Relaxed point defects in Y6Pd2Zn (Immm)

Each is one defect in a periodic cell, named by the atoms that it adds and removes. Nearby atoms may have rearranged, and its site needn't be the most stable one. Unless it was free, the lattice is the bulk crystal's, which may come from another functional.

One Zn vacancy (Pd12Y36Zn5), relaxed in PBEsol:
53
Lattice="0 9.544 0 0 0 -10.1043 -14.0157 -23.8601 15.1564" pbc="T T T"
Y -2.778 4.772 -6.782
Pd -0.006 0 -6.397
Pd -4.665 -6.271 -5.052
Pd -4.665 -3.273 -5.052
Y -2.045 -1.7 -5.052
Y -2.045 1.7 -5.052
Pd -0.006 0 -3.707
Y -2.778 4.772 -3.322
Y -4.675 -7.726 -2.634
Y -4.675 -1.818 -2.634
Y -7.453 -9.544 -1.739
Y -1.894 0 -1.73
Pd -4.666 -4.772 -1.345
Y -6.665 -6.497 0
Y -2.627 -3.072 0
Y -6.665 -3.047 0
Zn -4.686 0 0
Pd -0.006 1.499 0
Y -2.627 3.072 0
Pd -0.006 8.045 0
Pd -4.666 -4.772 1.345
Y -7.453 -9.544 1.739
Y -1.894 0 1.73
Y -9.344 -12.532 2.339
Y -9.344 -6.557 2.339
Y -4.675 -7.726 2.634
Y -4.675 -1.818 2.634
Y -12.127 -14.316 3.324
Y -6.561 -4.772 3.324
Pd -9.344 -9.544 3.701
Zn -13.977 -19.088 5.052
Y -11.342 -17.369 5.052
Zn -9.344 -14.316 5.052
Y -11.342 -11.263 5.052
Y -7.346 -11.263 5.052
Y -7.346 -7.825 5.052
Zn -4.71 0 5.052
Pd -9.344 -9.544 6.403
Y -12.127 -14.316 6.78
Y -6.561 -4.772 6.78
Y -14.013 -20.906 7.471
Y -14.013 -17.27 7.471
Y -9.344 -12.532 7.765
Y -9.344 -6.557 7.765
Y -11.235 -19.088 8.365
Zn -14.002 -19.088 10.104
Y -12.023 -16.042 10.104
Y -12.023 -12.591 10.104
Pd -9.344 -11.012 10.104
Pd -9.344 -8.076 10.104
Y -11.235 -19.088 11.843
Y -14.013 -20.906 12.738
Y -14.013 -17.27 12.738
